Relaxed crystal structures

BaGdO3 (R-3c), relaxed in r2SCAN:
{"group": "R-3c", "cell": {"a": 6.223, "c": 14.969}, "sites": [["Ba", "6a", 0, 0, 0.25], ["Gd", "6b", 0, 0, 0], ["O", "18e", 0.4358, 0, 0.25]]}

BaOs4B4 (P42/n), relaxed in BEEF-vdW:
{"group": "P4_2/n", "origin": 2, "cell": {"a": 7.793, "c": 3.997}, "sites": [["Ba", "2b", 0.25, 0.25, 0.75], ["Os", "8g", 0.6052, 0.1446, 0.1414], ["B", "8g", 0.5324, 0.4159, 0.1419]]}

BaRe4B4 (P42/n), relaxed in r2SCAN:
{"group": "P4_2/n", "origin": 2, "cell": {"a": 7.616, "c": 4.193}, "sites": [["Ba", "2b", 0.25, 0.25, 0.75], ["Re", "8g", 0.6205, 0.1259, 0.1158], ["B", "8g", 0.5586, 0.419, 0.1217]]}

BaIr4Be4 (P42/n), relaxed in r2SCAN:
{"group": "P4_2/n", "origin": 2, "cell": {"a": 7.912, "c": 4.274}, "sites": [["Ba", "2b", 0.25, 0.25, 0.75], ["Ir", "8g", 0.6277, 0.1343, 0.1585], ["Be", "8g", 0.5497, 0.4125, 0.1648]]}

BaRe2Os2B4 (P-4), relaxed in r2SCAN:
{"group": "P-4", "cell": {"a": 7.723, "c": 4.045}, "sites": [["Ba", "1b", 0, 0, 0.5], ["Ba", "1c", 0.5, 0.5, 0], ["Re", "4h", 0.3579, 0.8925, 0.8825], ["Os", "4h", 0.1458, 0.6057, 0.6192], ["B", "4h", 0.2895, 0.1682, 0.8863], ["B", "4h", 0.2188, 0.3335, 0.6111]]}

BaRe2Os4B2 (I4/mmm), relaxed in BEEF-vdW:
{"group": "I4/mmm", "cell": {"a": 3.979, "c": 19.035}, "sites": [["Ba", "2a", 0, 0, 0], ["Os", "8g", 0, 0.5, 0.1525], ["Re", "4e", 0, 0, 0.2426], ["B", "4e", 0, 0, 0.3894]]}

BaIr4Si4 (I4/m), relaxed in BEEF-vdW:
{"group": "I4/m", "cell": {"a": 8.887, "c": 4.11}, "sites": [["Ba", "2a", 0, 0, 0], ["Ir", "8h", 0.1484, 0.4132, 0], ["Si", "8h", 0.2233, 0.6672, 0]]}

BaOs4Si4 (I4/m), relaxed in r2SCAN:
{"group": "I4/m", "cell": {"a": 8.69, "c": 4.135}, "sites": [["Ba", "2a", 0, 0, 0], ["Os", "8h", 0.1311, 0.4154, 0], ["Si", "8h", 0.2266, 0.671, 0]]}

BaRe4Si4 (I4/m), relaxed in r2SCAN:
{"group": "I4/m", "cell": {"a": 8.962, "c": 4.04}, "sites": [["Ba", "2a", 0, 0, 0], ["Re", "8h", 0.1318, 0.4312, 0], ["Si", "8h", 0.2428, 0.672, 0]]}

BaRe2Os2Si4 (C2/m), relaxed in BEEF-vdW:
{"group": "C2/m", "cell": {"a": 12.24, "b": 4.145, "c": 8.994, "beta": 135}, "sites": [["Ba", "2a", 0, 0, 0], ["Re", "4i", 0.1238, 0, 0.709], ["Os", "4i", 0.4242, 0, 0.5597], ["Si", "4i", 0.229, 0, 0.56], ["Si", "4i", 0.3305, 0, 0.0867]]}

BaReOs3Si4 (Cm), relaxed in BEEF-vdW:
{"group": "Cm", "cell": {"a": 12.318, "b": 4.131, "c": 8.889, "beta": 134.9}, "sites": [["Ba", "2a", 0, 0, 0], ["Re", "2a", 0.1252, 0, 0.7075], ["Os", "2a", 0.8686, 0, 0.2831], ["Os", "2a", 0.4246, 0, 0.5569], ["Os", "2a", 0.5819, 0, 0.4444], ["Si", "2a", 0.2304, 0, 0.5574], ["Si", "2a", 0.7725, 0, 0.4396], ["Si", "2a", 0.3304, 0, 0.0933], ["Si", "2a", 0.6714, 0, 0.9084]]}

BaReOs3Si4 (Cm), relaxed in r2SCAN:
{"group": "Cm", "cell": {"a": 12.213, "b": 4.106, "c": 8.865, "beta": 134.91}, "sites": [["Ba", "2a", 0, 0, 0], ["Re", "2a", 0.1242, 0, 0.7069], ["Os", "2a", 0.8699, 0, 0.2837], ["Os", "2a", 0.4273, 0, 0.5592], ["Os", "2a", 0.5814, 0, 0.4427], ["Si", "2a", 0.2279, 0, 0.5528], ["Si", "2a", 0.7748, 0, 0.4414], ["Si", "2a", 0.3306, 0, 0.0927], ["Si", "2a", 0.6721, 0, 0.9106]]}

BaReOs3Si4 (P1), relaxed in r2SCAN:
{"group": "P1", "cell": {"a": 4.379, "b": 6.321, "c": 6.39, "alpha": 90.44, "beta": 101.15, "gamma": 110.71}, "sites": [["Ba", "1a", 0, 0, 0], ["Re", "1a", 0.0342, 0.7405, 0.4902], ["Os", "1a", 0.9786, 0.2604, 0.5158], ["Os", "1a", 0.3377, 0.5647, 0.1667], ["Os", "1a", 0.6695, 0.4335, 0.841], ["Si", "1a", 0.2386, 0.5849, 0.7952], ["Si", "1a", 0.7714, 0.4147, 0.2149], ["Si", "1a", 0.4269, 0.1241, 0.5968], ["Si", "1a", 0.5838, 0.8794, 0.4059]]}

BaReOs3Si4 (P21/m), relaxed in r2SCAN:
{"group": "P2_1/m", "cell": {"a": 6.098, "b": 5.993, "c": 8.115, "beta": 90.45}, "sites": [["Ba", "2e", 0.7534, 0.25, 0.2509], ["Re", "2e", 0.99, 0.25, 0.8767], ["Os", "2e", 0.5054, 0.25, 0.8773], ["Os", "4f", 0.7358, 0.4948, 0.6241], ["Si", "2e", 0.041, 0.25, 0.5798], ["Si", "2e", 0.4306, 0.25, 0.5853], ["Si", "4f", 0.7449, 0.5558, 0.9189]]}

BaReOs3Si4 (Pm), relaxed in r2SCAN:
{"group": "Pm", "cell": {"a": 8.814, "b": 4.115, "c": 8.697, "beta": 88.85}, "sites": [["Ba", "1a", 0, 0, 0], ["Ba", "1b", 0.5066, 0.5, 0.5011], ["Re", "1a", 0.1301, 0, 0.4361], ["Re", "1b", 0.0907, 0.5, 0.6217], ["Os", "1a", 0.8626, 0, 0.5813], ["Os", "1a", 0.42, 0, 0.8764], ["Os", "1a", 0.5832, 0, 0.1358], ["Os", "1b", 0.9141, 0.5, 0.3666], ["Os", "1b", 0.6337, 0.5, 0.923], ["Os", "1b", 0.3669, 0.5, 0.0844], ["Si", "1a", 0.2524, 0, 0.6737], ["Si", "1a", 0.7703, 0, 0.3291], ["Si", "1a", 0.6721, 0, 0.7766], ["Si", "1a", 0.3265, 0, 0.2305], ["Si", "1b", 0.7303, 0.5, 0.1726], ["Si", "1b", 0.2676, 0.5, 0.8336], ["Si", "1b", 0.1683, 0.5, 0.2745], ["Si", "1b", 0.8296, 0.5, 0.7275]]}
